Relaxed surfaces of La2TcFeSi2 (P-4m2)

Miller indices refer to the conventional cell with roughly a = 4.3 Å, c = 7.1 Å. A slab's termination, or an adsorbate's site, needn't be the most stable one. Unless it was free, the lattice is the bulk crystal's, which may come from another functional.

A (001) slab (2 Fe, 4 La, 4 Si and 2 Tc atoms, net moment 4 μB), relaxed in r2SCAN:
12
Lattice="4.1148 0 0 0 4.1148 0 0 0 28.0573" pbc="T T F"
La 2.057 0 7.935
Si 0 2.057 9.004
Tc 0 0 10.295
Fe 2.057 2.057 10.284
Si 2.057 0 11.596
La 0 2.057 12.726
La 2.057 0 15.331
Si 0 2.057 16.461
Tc 0 0 17.762
Fe 2.057 2.057 17.773
Si 2.057 0 19.053
La 0 2.057 20.122
